Relaxed structures: In0.8125Ga0.1875As0.75Sb0.25/GaSb on GaSb(001)

Each layer is strained to the substrate's lattice, and an alloy is one quasirandom cell.

A superlattice of the two layers (As17Ga29In19Sb31), relaxed in r2SCAN:
96
Lattice="8.6394 0 0 0 8.6394 0 0 0 36.7007" pbc="T T T"
Ga 4.319 4.317 0.622
In 8.638 4.284 0.619
In 0.016 0.028 0.745
Ga 4.309 0 0.769
As 6.397 0.024 2.141
As 2.245 0.022 2.194
Sb 2.251 4.288 2.228
Sb 6.386 4.288 2.226
In 2.119 6.581 3.797
In 6.512 6.609 3.756
In 2.212 2.045 3.897
In 6.427 2.016 3.859
As 8.621 2.108 5.332
As 8.616 6.531 5.327
As 4.338 1.993 5.476
Sb 4.335 6.597 5.462
In 8.55 4.319 6.801
In 8.634 0.003 6.93
In 4.414 4.209 6.894
Ga 4.324 0.066 7.01
As 2.257 0.022 8.372
As 6.381 0.017 8.375
Sb 2.148 4.313 8.469
As 6.494 4.307 8.47
In 6.417 6.524 9.939
In 2.216 2.037 10.046
In 6.428 2.12 9.96
In 2.227 6.616 10.023
As 8.619 2.075 11.4
As 8.62 6.567 11.401
As 4.343 2.117 11.62
As 4.343 6.531 11.617
In 0.003 4.311 12.752
Ga 4.322 4.326 12.866
Ga 4.339 0.003 13.042
In 8.61 0.016 13.016
As 2.241 0.025 14.418
Sb 2.218 4.306 14.414
Sb 6.427 4.305 14.417
As 6.389 0.025 14.467
In 2.105 6.579 16.006
In 6.534 6.566 16.025
In 2.19 2.071 16.087
In 6.449 2.084 16.107
As 0.005 2.127 17.602
As 0.006 6.517 17.605
As 4.314 2.136 17.675
Sb 4.315 6.509 17.683
Ga 0.004 4.316 18.905
Ga 0.002 0.007 18.965
Ga 4.315 4.222 19.031
Ga 4.318 0.109 19.098
Sb 2.128 0.023 20.547
Sb 6.511 0.023 20.543
Sb 2.13 4.298 20.503
Sb 6.508 4.298 20.495
Ga 2.15 6.47 22.022
Ga 6.489 6.47 22.018
Ga 2.123 2.172 22.07
Ga 6.516 2.173 22.066
Sb 4.32 6.472 23.542
Sb 4.32 2.168 23.552
Sb 8.638 2.168 23.618
Sb -0.001 6.473 23.561
Ga 0 4.333 25.11
Ga 4.32 4.322 25.085
Ga 0 8.627 25.1
Ga 4.32 8.638 25.074
Sb 2.162 4.325 26.617
Sb 6.477 4.325 26.617
Sb 2.163 8.635 26.616
Sb 6.477 8.635 26.616
Ga 2.155 2.163 28.138
Ga 6.485 2.163 28.137
Ga 2.157 6.477 28.144
Ga 6.483 6.477 28.143
Sb 4.32 2.168 29.648
Sb 4.321 6.47 29.648
Sb -0.001 2.165 29.679
Sb -0.001 6.473 29.68
Ga 4.32 8.635 31.142
Ga 4.321 4.322 31.182
Ga 8.638 4.319 31.228
Ga -0.001 8.638 31.201
Sb 2.188 4.323 32.73
Sb 6.451 4.322 32.738
Sb 2.191 8.633 32.687
Sb 6.448 8.633 32.69
Ga 2.215 2.137 34.224
Ga 6.424 2.134 34.232
Ga 2.199 6.499 34.244
Ga 6.439 6.501 34.251
Sb 0.003 2.12 35.629
Sb 0.003 6.509 35.689
Sb 4.315 2.124 35.845
Sb 4.315 6.512 35.851
